Relaxed structures: F-43m CdTe(110) on F-43m InP(110)

3 cells of CdTe(110) on 4 of InP(110), with [1-1-2] along [1-10]; the film is strained by +4.1% and +4.1% in the plane and −3.4% along its normal. The learned potential PET-MAD placed the film on the substrate, for up to three pairs of terminations. DFT then relaxed up to 6 Å on each side of the interface, with the rest of the substrate held and the rest of the film rigid, and the same atoms of each slab alone.

The strained slab of F-43m CdTe(110) alone (30 Cd and 30 Te atoms), relaxed in r2SCAN+rVV10:
60
Lattice="8.3241 0 0 0 11.772 0 0 0 33.6" pbc="T T F"
Te 7.511 0.01 6.646
Te 1.961 3.934 6.648
Te 4.736 7.858 6.647
Cd 7.887 2.687 7.403
Cd 2.336 6.611 7.401
Cd 5.111 10.536 7.398
Cd 3.31 2.983 8.932
Cd 6.084 6.908 8.931
Cd 0.534 10.833 8.931
Te 3.231 0.093 9.005
Te 6.004 4.017 9.004
Te 0.456 7.941 9.006
Te 7.418 0.075 11.218
Cd 7.488 2.971 11.22
Te 1.869 3.999 11.218
Cd 1.938 6.895 11.22
Te 4.643 7.923 11.218
Cd 4.713 10.819 11.22
Te 3.256 0.075 13.448
Cd 3.326 2.971 13.45
Te 6.03 3.999 13.448
Cd 6.1 6.895 13.45
Te 0.481 7.923 13.448
Cd 0.551 10.819 13.45
Te 7.418 0.075 15.678
Cd 7.488 2.971 15.68
Te 1.869 3.999 15.678
Cd 1.938 6.895 15.68
Te 4.643 7.923 15.678
Cd 4.713 10.819 15.68
Te 3.256 0.075 17.908
Cd 3.326 2.971 17.91
Te 6.03 3.999 17.908
Cd 6.1 6.895 17.91
Te 0.481 7.923 17.908
Cd 0.551 10.819 17.91
Te 7.418 0.075 20.138
Cd 7.488 2.971 20.14
Te 1.869 3.999 20.138
Cd 1.938 6.895 20.14
Te 4.643 7.923 20.138
Cd 4.713 10.819 20.14
Te 3.256 0.075 22.368
Cd 3.326 2.971 22.37
Te 6.03 3.999 22.368
Cd 6.1 6.895 22.37
Te 0.481 7.923 22.368
Cd 0.551 10.819 22.37
Te 7.396 0.091 24.593
Te 1.847 4.015 24.593
Te 4.621 7.939 24.593
Cd 7.471 2.985 24.662
Cd 1.922 6.909 24.662
Cd 4.696 10.833 24.662
Cd 3.725 2.686 26.201
Cd 6.5 6.61 26.201
Cd 0.95 10.534 26.201
Te 3.352 0.006 26.954
Te 6.127 3.93 26.954
Te 0.577 7.854 26.954
